Relaxed structures from a DFT study of H at the coincidence interface of Ir(111) with Ti-terminated TiN(111)

They can include metastable forms and reference structures, such as a clean host or a free molecule. Learned potentials proposed many of the starting structures, and made any amorphous part.

A slab (HIr96N39Ti52, net moment 7.3 μB), relaxed in r2SCAN with the first 42 atoms held:
188
Lattice="10.8748 0 0 -5.4374 9.4178 0 0 0 33.45" pbc="T T F"
N 9.21 0.513 12.511
N 1.273 1.18 12.511
N 4.221 1.892 12.548
N 7.12 2.71 12.548
N -0.82 3.412 12.482
N 2.065 4.091 12.491
N 4.962 4.812 12.548
N -2.931 5.579 12.491
N -0.003 6.277 12.458
N 2.887 7.002 12.482
N 5.82 7.72 12.511
N -2.076 8.417 12.482
N 0.857 9.162 12.491
Ti 2.953 0.66 13.664
Ti 5.983 1.402 13.664
Ti 8.821 2.228 13.664
Ti 0.802 2.857 13.676
Ti 3.657 3.531 13.664
Ti 6.663 4.481 13.664
Ti -1.256 5.127 13.667
Ti 1.619 5.767 13.667
Ti 4.529 6.525 13.664
Ti -3.367 7.29 13.676
Ti -0.372 7.937 13.667
Ti 2.556 8.684 13.676
Ti 5.435 9.417 13.651
Ir -0.034 1.551 15.805
Ir -1.351 3.859 15.848
Ir -0.003 6.277 15.814
Ir 2.764 6.319 15.848
Ir 4.106 8.614 15.805
Ir -4.081 8.667 15.805
Ir -1.423 8.653 15.848
Ir 8.103 1.493 15.865
Ir 2.675 1.649 15.865
Ir 1.406 3.979 15.853
Ir -2.698 6.206 15.853
Ir 5.525 6.271 15.865
Ir 1.283 8.647 15.853
Ir 5.364 1.596 15.988
Ir 6.804 3.847 15.988
Ir 4.135 3.97 15.988
H 7.522 0.966 5.356
Ti 2.943 0.729 6.503
Ti 5.897 1.436 6.498
Ti 8.744 2.139 6.493
Ti 0.818 2.89 6.501
Ti 3.775 3.609 6.508
Ti 6.689 4.343 6.509
Ti -1.264 5.049 6.502
Ti 1.675 5.811 6.502
Ti 4.585 6.532 6.503
Ti -3.351 7.243 6.501
Ti -0.423 7.971 6.503
Ti 2.496 8.739 6.492
Ti 5.432 9.415 6.5
N 4.605 0.244 7.612
N -0.424 1.689 7.606
N 2.509 2.413 7.608
N 5.437 3.134 7.615
N 8.36 3.856 7.612
N 0.418 4.585 7.603
N 3.343 5.308 7.608
N 6.263 6.033 7.608
N -1.675 6.757 7.604
N 1.254 7.491 7.606
N 4.173 8.214 7.607
N -3.766 8.935 7.604
N 7.526 0.969 7.693
Ti 9.212 0.483 8.826
Ti 1.257 1.203 8.813
Ti 4.187 1.93 8.828
Ti 7.101 2.672 8.839
Ti -0.843 3.379 8.819
Ti 2.087 4.098 8.812
Ti 5.013 4.827 8.825
Ti -2.935 5.558 8.816
Ti -0.004 6.276 8.808
Ti 2.924 7 8.819
Ti 5.851 7.725 8.815
Ti -2.092 8.452 8.817
Ti 0.83 9.166 8.827
N 2.931 0.717 10.064
N 5.855 1.452 10.079
N 8.784 2.18 10.069
N 0.841 2.892 10.057
N 3.763 3.616 10.073
N 6.682 4.349 10.076
N -1.259 5.069 10.052
N 1.67 5.793 10.052
N 4.589 6.519 10.064
N -3.356 7.239 10.057
N -0.423 7.965 10.055
N 2.507 8.699 10.063
N -5.437 9.416 10.064
Ti 4.612 0.234 11.32
Ti 7.543 0.978 11.313
Ti -0.408 1.696 11.299
Ti 2.508 2.392 11.311
Ti 8.362 3.879 11.32
Ti 0.424 4.586 11.307
Ti 3.33 5.3 11.317
Ti 6.251 6.042 11.31
Ti -1.68 6.754 11.307
Ti 1.25 7.49 11.311
Ti 4.167 8.215 11.299
Ti -3.769 8.92 11.294
Ti 5.433 3.138 11.354
Ir 1.344 0.803 18.115
Ir 9.502 0.763 18.115
Ir 0.006 3.152 18.119
Ir -1.342 5.479 18.135
Ir 1.358 5.517 18.135
Ir -2.713 7.833 18.119
Ir -0.024 7.837 18.136
Ir 2.699 7.848 18.119
Ir 5.458 7.848 18.115
Ir 4.033 0.783 18.155
Ir 6.756 0.759 18.152
Ir 5.435 3.138 18.193
Ir 8.176 3.103 18.155
Ir 2.714 3.184 18.151
Ir 4.094 5.53 18.155
Ir 6.834 5.472 18.151
Ir 8.152 0 20.343
Ir -1.348 2.342 20.345
Ir 1.36 2.354 20.343
Ir 0.009 4.705 20.344
Ir -1.368 7.055 20.344
Ir 1.355 7.072 20.345
Ir 4.081 7.079 20.345
Ir 6.795 7.06 20.343
Ir -2.737 9.412 20.345
Ir 5.436 9.417 20.334
Ir 6.797 2.344 20.364
Ir 4.068 2.356 20.364
Ir -2.707 4.693 20.354
Ir 2.724 4.726 20.354
Ir 5.443 4.714 20.364
Ir -0.021 9.413 20.354
Ir 0 1.566 22.577
Ir 2.714 1.566 22.578
Ir 5.436 1.566 22.578
Ir 8.159 1.566 22.578
Ir -1.358 3.921 22.57
Ir 1.358 3.922 22.57
Ir 4.075 3.925 22.578
Ir 6.798 3.923 22.578
Ir -2.72 6.278 22.57
Ir -0.001 6.277 22.564
Ir 2.718 6.281 22.571
Ir 5.436 6.282 22.578
Ir -4.082 8.632 22.577
Ir -1.364 8.631 22.571
Ir 1.359 8.632 22.57
Ir 4.078 8.634 22.577
Ir 1.358 0.783 24.786
Ir 4.076 0.782 24.783
Ir 6.796 0.783 24.782
Ir 9.516 0.783 24.787
Ir 0.001 3.138 24.782
Ir 2.717 3.139 24.782
Ir 5.437 3.139 24.784
Ir 8.158 3.137 24.783
Ir -1.358 5.491 24.779
Ir 1.358 5.495 24.779
Ir 4.077 5.495 24.783
Ir 6.797 5.493 24.782
Ir -2.72 7.845 24.782
Ir -0.003 7.846 24.779
Ir 2.716 7.849 24.783
Ir 5.436 7.848 24.787
Ir 8.155 0.001 26.956
Ir -1.358 2.354 26.956
Ir 1.362 2.353 26.956
Ir 4.078 2.353 26.954
Ir 6.797 2.354 26.954
Ir -2.718 4.707 26.953
Ir 0.002 4.707 26.952
Ir 2.719 4.708 26.953
Ir 5.437 4.708 26.954
Ir -1.36 7.061 26.952
Ir 1.359 7.064 26.952
Ir 4.077 7.063 26.955
Ir 6.795 7.06 26.955
Ir -5.437 9.417 26.958
Ir -2.719 9.415 26.956
Ir -0.001 9.417 26.953

A slab (HIr96N39Ti52, net moment 8.3 μB), relaxed in r2SCAN with the first 42 atoms held:
188
Lattice="10.8748 0 0 -5.4374 9.4178 0 0 0 33.45" pbc="T T F"
N 9.21 0.513 12.511
N 1.273 1.18 12.511
N 4.221 1.892 12.548
N 7.12 2.71 12.548
N -0.82 3.412 12.482
N 2.065 4.091 12.491
N 4.962 4.812 12.548
N -2.931 5.579 12.491
N -0.003 6.277 12.458
N 2.887 7.002 12.482
N 5.82 7.72 12.511
N -2.076 8.417 12.482
N 0.857 9.162 12.491
Ti 2.953 0.66 13.664
Ti 5.983 1.402 13.664
Ti 8.821 2.228 13.664
Ti 0.802 2.857 13.676
Ti 3.657 3.531 13.664
Ti 6.663 4.481 13.664
Ti -1.256 5.127 13.667
Ti 1.619 5.767 13.667
Ti 4.529 6.525 13.664
Ti -3.367 7.29 13.676
Ti -0.372 7.937 13.667
Ti 2.556 8.684 13.676
Ti 5.435 9.417 13.651
Ir -0.034 1.551 15.805
Ir -1.351 3.859 15.848
Ir -0.003 6.277 15.814
Ir 2.764 6.319 15.848
Ir 4.106 8.614 15.805
Ir -4.081 8.667 15.805
Ir -1.423 8.653 15.848
Ir 8.103 1.493 15.865
Ir 2.675 1.649 15.865
Ir 1.406 3.979 15.853
Ir -2.698 6.206 15.853
Ir 5.525 6.271 15.865
Ir 1.283 8.647 15.853
Ir 5.364 1.596 15.988
Ir 6.804 3.847 15.988
Ir 4.135 3.97 15.988
Ti 2.924 0.725 6.503
Ti 5.852 1.449 6.509
Ti 8.779 2.172 6.503
Ti 0.834 2.896 6.502
Ti 3.762 3.62 6.509
Ti 6.687 4.344 6.508
Ti -1.259 5.067 6.503
Ti 1.672 5.795 6.503
Ti 4.598 6.518 6.503
Ti -3.351 7.243 6.502
Ti -0.423 7.97 6.503
Ti 2.506 8.693 6.502
Ti 5.434 9.417 6.5
N 4.599 0.241 7.615
N 7.526 0.969 7.615
N -0.419 1.69 7.61
N 2.51 2.411 7.615
N 5.434 3.138 7.619
N 8.361 3.863 7.615
N 0.416 4.585 7.611
N 3.344 5.31 7.615
N 6.267 6.034 7.615
N -1.678 6.76 7.61
N 1.252 7.486 7.61
N 4.178 8.21 7.61
N -3.768 8.931 7.61
Ti 9.199 0.485 8.817
Ti 1.255 1.204 8.817
Ti 4.185 1.93 8.829
Ti 7.106 2.66 8.829
Ti -0.842 3.381 8.82
Ti 2.087 4.098 8.818
Ti 5.013 4.825 8.829
Ti -2.935 5.556 8.818
Ti -0.003 6.277 8.812
Ti 2.925 6.998 8.819
Ti 5.85 7.725 8.817
Ti -2.091 8.452 8.82
Ti 0.839 9.177 8.818
N 2.929 0.716 10.066
N 5.856 1.452 10.076
N 8.784 2.179 10.066
N 0.841 2.892 10.06
N 3.763 3.615 10.076
N 6.683 4.346 10.075
N -1.259 5.07 10.054
N 1.67 5.793 10.055
N 4.589 6.518 10.066
N -3.356 7.239 10.06
N -0.421 7.968 10.054
N 2.506 8.7 10.06
N 5.434 9.416 10.063
Ti 4.613 0.233 11.319
Ti 7.543 0.978 11.312
Ti -0.409 1.695 11.296
Ti 2.509 2.392 11.312
Ti 8.36 3.878 11.319
Ti 0.423 4.585 11.309
Ti 3.33 5.301 11.319
Ti 6.251 6.043 11.312
Ti -1.68 6.753 11.309
Ti 1.249 7.492 11.309
Ti 4.168 8.216 11.296
Ti -3.768 8.919 11.297
Ti 5.435 3.138 11.352
Ir 1.344 0.804 18.114
Ir 9.501 0.763 18.115
Ir 0.006 3.153 18.118
Ir 2.713 3.184 18.15
Ir -1.343 5.479 18.135
Ir 1.357 5.517 18.135
Ir -2.714 7.833 18.118
Ir -0.025 7.837 18.134
Ir 2.698 7.848 18.119
Ir 5.457 7.848 18.114
Ir 4.033 0.782 18.155
Ir 6.755 0.76 18.151
Ir 5.433 3.138 18.193
Ir 8.175 3.104 18.164
Ir 4.093 5.53 18.155
Ir 6.833 5.472 18.151
Ir 8.151 0 20.344
Ir -1.348 2.341 20.346
Ir 1.36 2.353 20.341
Ir 0.008 4.705 20.345
Ir -1.369 7.057 20.343
Ir 1.354 7.072 20.345
Ir 4.08 7.079 20.345
Ir 6.794 7.062 20.341
Ir -2.738 9.412 20.347
Ir 5.436 9.416 20.332
Ir 6.795 2.344 20.366
Ir 4.066 2.356 20.362
Ir -2.709 4.695 20.355
Ir 2.723 4.725 20.354
Ir 5.441 4.715 20.365
Ir -0.023 9.412 20.352
Ir -0.009 1.571 22.565
Ir 2.712 1.565 22.579
Ir 5.442 1.57 22.567
Ir 8.158 1.565 22.585
Ir -1.358 3.922 22.578
Ir 1.355 3.921 22.57
Ir 4.074 3.923 22.577
Ir 6.796 3.923 22.585
Ir -2.722 6.268 22.56
Ir -0.004 6.277 22.564
Ir 2.717 6.281 22.571
Ir 5.436 6.282 22.577
Ir -4.083 8.632 22.579
Ir -1.366 8.631 22.572
Ir 1.356 8.633 22.57
Ir 4.078 8.635 22.576
Ir 1.365 0.777 24.791
Ir 4.066 0.778 24.787
Ir 6.785 0.781 24.786
Ir 9.523 0.781 24.79
Ir 0.005 3.131 24.785
Ir 2.716 3.131 24.779
Ir 5.429 3.131 24.787
Ir 8.156 3.137 24.785
Ir -1.363 5.499 24.783
Ir 1.356 5.494 24.776
Ir 4.075 5.494 24.78
Ir 6.798 5.501 24.786
Ir -0.011 7.849 24.776
Ir 2.715 7.848 24.78
Ir -2.722 7.855 24.786
Ir 5.441 7.851 24.783
Ir 0 4.707 26.949
Ir 2.718 4.71 26.949
Ir -1.355 7.052 26.949
Ir 1.358 7.062 26.948
Ir 8.153 0.001 26.953
Ir 1.355 2.363 26.954
Ir 4.08 2.362 26.951
Ir 6.796 2.354 26.954
Ir 9.514 2.354 26.955
Ir 5.435 4.707 26.951
Ir 8.155 4.705 26.952
Ir 4.074 7.062 26.952
Ir 6.787 7.05 26.954
Ir -2.72 9.415 27.049
Ir 0.008 9.415 26.951
Ir 5.425 9.416 26.955
H -2.72 9.414 28.632

A slab (HIr96N39Ti52, net moment 8.3 μB), relaxed in r2SCAN with the first 42 atoms held:
188
Lattice="10.8748 0 0 -5.4374 9.4178 0 0 0 33.45" pbc="T T F"
N 9.21 0.513 12.511
N 1.273 1.18 12.511
N 4.221 1.892 12.548
N 7.12 2.71 12.548
N -0.82 3.412 12.482
N 2.065 4.091 12.491
N 4.962 4.812 12.548
N -2.931 5.579 12.491
N -0.003 6.277 12.458
N 2.887 7.002 12.482
N 5.82 7.72 12.511
N -2.076 8.417 12.482
N 0.857 9.162 12.491
Ti 2.953 0.66 13.664
Ti 5.983 1.402 13.664
Ti 8.821 2.228 13.664
Ti 0.802 2.857 13.676
Ti 3.657 3.531 13.664
Ti 6.663 4.481 13.664
Ti -1.256 5.127 13.667
Ti 1.619 5.767 13.667
Ti 4.529 6.525 13.664
Ti -3.367 7.29 13.676
Ti -0.372 7.937 13.667
Ti 2.556 8.684 13.676
Ti 5.435 9.417 13.651
Ir -0.034 1.551 15.805
Ir -1.351 3.859 15.848
Ir -0.003 6.277 15.814
Ir 2.764 6.319 15.848
Ir 4.106 8.614 15.805
Ir -4.081 8.667 15.805
Ir -1.423 8.653 15.848
Ir 8.103 1.493 15.865
Ir 2.675 1.649 15.865
Ir 1.406 3.979 15.853
Ir -2.698 6.206 15.853
Ir 5.525 6.271 15.865
Ir 1.283 8.647 15.853
Ir 5.364 1.596 15.988
Ir 6.804 3.847 15.988
Ir 4.135 3.97 15.988
Ti 2.924 0.724 6.503
Ti 5.852 1.449 6.509
Ti 8.779 2.172 6.503
Ti 0.834 2.896 6.502
Ti 3.762 3.62 6.509
Ti 6.687 4.344 6.509
Ti -1.259 5.067 6.503
Ti 1.672 5.795 6.503
Ti 4.598 6.518 6.503
Ti -3.351 7.243 6.502
Ti -0.423 7.97 6.503
Ti 2.506 8.693 6.502
Ti 5.434 9.417 6.5
N 4.599 0.241 7.615
N 7.526 0.969 7.615
N -0.419 1.69 7.61
N 2.51 2.411 7.615
N 5.434 3.138 7.619
N 8.361 3.863 7.615
N 0.416 4.585 7.61
N 3.343 5.31 7.615
N 6.267 6.034 7.615
N -1.678 6.76 7.61
N 1.253 7.486 7.61
N 4.178 8.21 7.61
N -3.768 8.931 7.61
Ti 9.199 0.485 8.817
Ti 1.255 1.204 8.817
Ti 4.185 1.93 8.829
Ti 7.106 2.66 8.829
Ti -0.842 3.381 8.82
Ti 2.087 4.098 8.818
Ti 5.013 4.824 8.829
Ti -2.935 5.556 8.818
Ti -0.003 6.277 8.812
Ti 2.925 6.998 8.82
Ti 5.85 7.725 8.817
Ti -2.091 8.452 8.82
Ti 0.839 9.177 8.818
N 2.929 0.716 10.066
N 5.856 1.452 10.076
N 8.784 2.179 10.066
N 0.841 2.892 10.06
N 3.763 3.615 10.076
N 6.683 4.346 10.076
N -1.259 5.07 10.055
N 1.67 5.793 10.055
N 4.59 6.518 10.066
N -3.356 7.239 10.06
N -0.421 7.968 10.054
N 2.506 8.7 10.06
N 5.434 9.416 10.063
Ti 4.613 0.233 11.319
Ti 7.543 0.977 11.312
Ti -0.409 1.695 11.296
Ti 2.509 2.392 11.312
Ti 8.36 3.879 11.319
Ti 0.423 4.586 11.309
Ti 3.33 5.301 11.319
Ti 6.251 6.043 11.312
Ti -1.68 6.753 11.309
Ti 1.249 7.492 11.309
Ti 4.168 8.217 11.297
Ti -3.768 8.919 11.297
Ti 5.434 3.138 11.352
Ir 1.344 0.803 18.115
Ir 9.502 0.763 18.115
Ir 0.006 3.152 18.119
Ir -1.343 5.479 18.135
Ir 1.358 5.517 18.136
Ir -2.714 7.833 18.119
Ir -0.025 7.837 18.136
Ir 2.699 7.848 18.119
Ir 5.457 7.848 18.115
Ir 4.033 0.782 18.155
Ir 6.756 0.76 18.151
Ir 5.434 3.138 18.194
Ir 8.176 3.102 18.155
Ir 2.713 3.184 18.151
Ir 4.093 5.53 18.156
Ir 6.833 5.472 18.151
Ir 8.152 0.001 20.343
Ir -1.35 2.341 20.345
Ir 1.359 2.353 20.343
Ir 0.007 4.704 20.345
Ir -1.369 7.055 20.344
Ir 1.354 7.074 20.345
Ir 4.08 7.08 20.345
Ir 6.795 7.06 20.343
Ir -2.737 9.412 20.345
Ir 5.435 9.417 20.334
Ir 6.797 2.344 20.364
Ir 4.069 2.355 20.364
Ir -2.708 4.692 20.354
Ir 2.723 4.726 20.354
Ir 5.444 4.713 20.364
Ir -0.021 9.413 20.354
Ir -0.001 1.566 22.577
Ir 2.713 1.566 22.577
Ir 5.434 1.566 22.579
Ir 8.158 1.566 22.579
Ir -1.358 3.921 22.571
Ir 1.358 3.923 22.568
Ir 4.072 3.925 22.575
Ir 6.797 3.923 22.578
Ir -2.721 6.277 22.57
Ir -0.002 6.277 22.564
Ir 2.717 6.279 22.569
Ir 5.435 6.281 22.577
Ir -4.083 8.632 22.576
Ir -1.364 8.631 22.57
Ir 1.358 8.631 22.571
Ir 4.077 8.633 22.577
Ir 1.355 0.783 24.784
Ir 4.077 0.782 24.781
Ir 6.798 0.784 24.786
Ir 9.512 0.784 24.791
Ir -0.004 3.135 24.784
Ir 2.716 3.139 24.78
Ir 5.44 3.135 24.784
Ir 8.156 3.134 24.786
Ir -1.36 5.489 24.778
Ir 1.358 5.494 24.777
Ir 4.075 5.495 24.78
Ir 6.796 5.49 24.781
Ir -2.721 7.845 24.778
Ir -0.003 7.847 24.777
Ir 5.434 7.85 24.785
Ir 2.715 7.853 24.783
Ir 0.002 4.711 26.949
Ir -1.361 7.06 26.949
Ir 1.356 7.059 26.949
Ir -1.328 2.371 26.98
Ir 1.364 2.352 26.953
Ir 4.073 2.353 26.951
Ir 6.764 2.372 26.979
Ir -2.719 4.726 26.952
Ir 2.718 4.708 26.95
Ir 5.433 4.71 26.951
Ir 4.078 7.059 26.953
Ir 6.794 7.06 26.953
Ir -5.421 9.406 26.957
Ir -2.72 9.415 26.953
Ir -0.018 9.408 26.952
Ir 2.717 9.382 26.981
H 8.153 1.569 27.982

A slab (HIr96N39Ti52, net moment 8.3 μB), relaxed in r2SCAN with the first 42 atoms held:
188
Lattice="10.8748 0 0 -5.4374 9.4178 0 0 0 33.45" pbc="T T F"
N 9.21 0.513 12.511
N 1.273 1.18 12.511
N 4.221 1.892 12.548
N 7.12 2.71 12.548
N -0.82 3.412 12.482
N 2.065 4.091 12.491
N 4.962 4.812 12.548
N -2.931 5.579 12.491
N -0.003 6.277 12.458
N 2.887 7.002 12.482
N 5.82 7.72 12.511
N -2.076 8.417 12.482
N 0.857 9.162 12.491
Ti 2.953 0.66 13.664
Ti 5.983 1.402 13.664
Ti 8.821 2.228 13.664
Ti 0.802 2.857 13.676
Ti 3.657 3.531 13.664
Ti 6.663 4.481 13.664
Ti -1.256 5.127 13.667
Ti 1.619 5.767 13.667
Ti 4.529 6.525 13.664
Ti -3.367 7.29 13.676
Ti -0.372 7.937 13.667
Ti 2.556 8.684 13.676
Ti 5.435 9.417 13.651
Ir -0.034 1.551 15.805
Ir -1.351 3.859 15.848
Ir -0.003 6.277 15.814
Ir 2.764 6.319 15.848
Ir 4.106 8.614 15.805
Ir -4.081 8.667 15.805
Ir -1.423 8.653 15.848
Ir 8.103 1.493 15.865
Ir 2.675 1.649 15.865
Ir 1.406 3.979 15.853
Ir -2.698 6.206 15.853
Ir 5.525 6.271 15.865
Ir 1.283 8.647 15.853
Ir 5.364 1.596 15.988
Ir 6.804 3.847 15.988
Ir 4.135 3.97 15.988
Ti 2.924 0.724 6.504
Ti 5.852 1.449 6.509
Ti 8.779 2.172 6.503
Ti 0.834 2.896 6.503
Ti 3.762 3.62 6.509
Ti 6.687 4.344 6.509
Ti -1.259 5.067 6.503
Ti 1.672 5.795 6.503
Ti 4.598 6.518 6.504
Ti -3.351 7.243 6.502
Ti -0.423 7.97 6.503
Ti 2.506 8.693 6.502
Ti 5.434 9.417 6.5
N 4.599 0.241 7.615
N 7.526 0.969 7.615
N -0.419 1.69 7.61
N 2.51 2.411 7.615
N 5.434 3.138 7.619
N 8.361 3.863 7.615
N 0.416 4.585 7.61
N 3.344 5.31 7.615
N 6.267 6.034 7.615
N -1.678 6.76 7.61
N 1.253 7.486 7.61
N 4.178 8.21 7.61
N -3.768 8.931 7.61
Ti 9.199 0.485 8.817
Ti 1.255 1.204 8.817
Ti 4.185 1.93 8.829
Ti 7.106 2.66 8.829
Ti -0.842 3.381 8.82
Ti 2.087 4.098 8.818
Ti 5.013 4.824 8.829
Ti -2.935 5.556 8.818
Ti -0.003 6.277 8.812
Ti 2.925 6.998 8.82
Ti 5.85 7.725 8.817
Ti -2.091 8.452 8.82
Ti 0.839 9.177 8.818
N 2.929 0.716 10.066
N 5.856 1.452 10.076
N 8.784 2.179 10.066
N 0.841 2.892 10.06
N 3.763 3.615 10.076
N 6.683 4.346 10.075
N -1.259 5.07 10.055
N 1.67 5.793 10.055
N 4.59 6.518 10.066
N -3.356 7.239 10.06
N -0.421 7.968 10.054
N 2.506 8.7 10.06
N 5.434 9.416 10.063
Ti 4.613 0.233 11.319
Ti 7.543 0.977 11.312
Ti -0.409 1.695 11.297
Ti 2.509 2.392 11.312
Ti 8.36 3.878 11.319
Ti 0.423 4.585 11.309
Ti 3.33 5.301 11.319
Ti 6.251 6.044 11.312
Ti -1.68 6.753 11.309
Ti 1.249 7.491 11.309
Ti 4.168 8.217 11.297
Ti -3.768 8.919 11.297
Ti 5.434 3.138 11.352
Ir 1.344 0.803 18.115
Ir 9.502 0.764 18.115
Ir 0.006 3.152 18.118
Ir -1.343 5.479 18.135
Ir 1.357 5.517 18.135
Ir -2.714 7.833 18.119
Ir -0.025 7.837 18.135
Ir 2.699 7.848 18.118
Ir 5.458 7.848 18.115
Ir 4.033 0.783 18.155
Ir 6.756 0.76 18.152
Ir 5.435 3.138 18.194
Ir 8.176 3.103 18.157
Ir 2.714 3.183 18.151
Ir 4.094 5.53 18.156
Ir 6.833 5.472 18.152
Ir 8.152 0 20.342
Ir -1.348 2.341 20.345
Ir 1.36 2.353 20.343
Ir 0.008 4.705 20.344
Ir -1.369 7.055 20.344
Ir 1.354 7.072 20.343
Ir 4.08 7.079 20.344
Ir 6.795 7.061 20.344
Ir -2.738 9.412 20.346
Ir 5.436 9.417 20.334
Ir 6.797 2.343 20.365
Ir 4.066 2.355 20.365
Ir -2.707 4.693 20.355
Ir 2.723 4.726 20.353
Ir 5.442 4.715 20.365
Ir -0.021 9.413 20.353
Ir -0.002 1.566 22.579
Ir 2.714 1.566 22.581
Ir 5.436 1.566 22.577
Ir 8.157 1.566 22.577
Ir -1.359 3.921 22.57
Ir 1.357 3.922 22.568
Ir 4.075 3.925 22.577
Ir 6.797 3.923 22.581
Ir -2.721 6.277 22.569
Ir -0.003 6.277 22.563
Ir 2.717 6.28 22.57
Ir 5.435 6.281 22.576
Ir -4.083 8.631 22.58
Ir -1.365 8.63 22.569
Ir 1.358 8.632 22.569
Ir 4.077 8.634 22.575
Ir 1.357 0.783 24.789
Ir 4.07 0.782 24.783
Ir 6.795 0.782 24.781
Ir 9.519 0.783 24.786
Ir 0.003 3.134 24.782
Ir 2.714 3.135 24.782
Ir 5.434 3.137 24.782
Ir 8.159 3.136 24.781
Ir -1.359 5.492 24.778
Ir 1.357 5.494 24.775
Ir 4.075 5.495 24.782
Ir 6.795 5.495 24.781
Ir -2.724 7.849 24.783
Ir -0.004 7.846 24.775
Ir 2.716 7.848 24.779
Ir 5.437 7.852 24.786
Ir -1.358 7.06 26.949
Ir 1.358 7.064 26.948
Ir 0 9.415 26.95
Ir 8.153 0 26.953
Ir 1.36 2.387 26.989
Ir 4.093 2.361 26.95
Ir 6.796 2.354 26.952
Ir 9.499 2.363 26.951
Ir 0.001 4.709 26.95
Ir 2.719 4.711 26.95
Ir 5.437 4.707 26.952
Ir 8.154 4.706 26.95
Ir 6.795 7.042 26.951
Ir 4.075 7.062 26.953
Ir -2.69 9.398 26.989
Ir 5.407 9.401 26.991
H 1.357 0.782 27.977
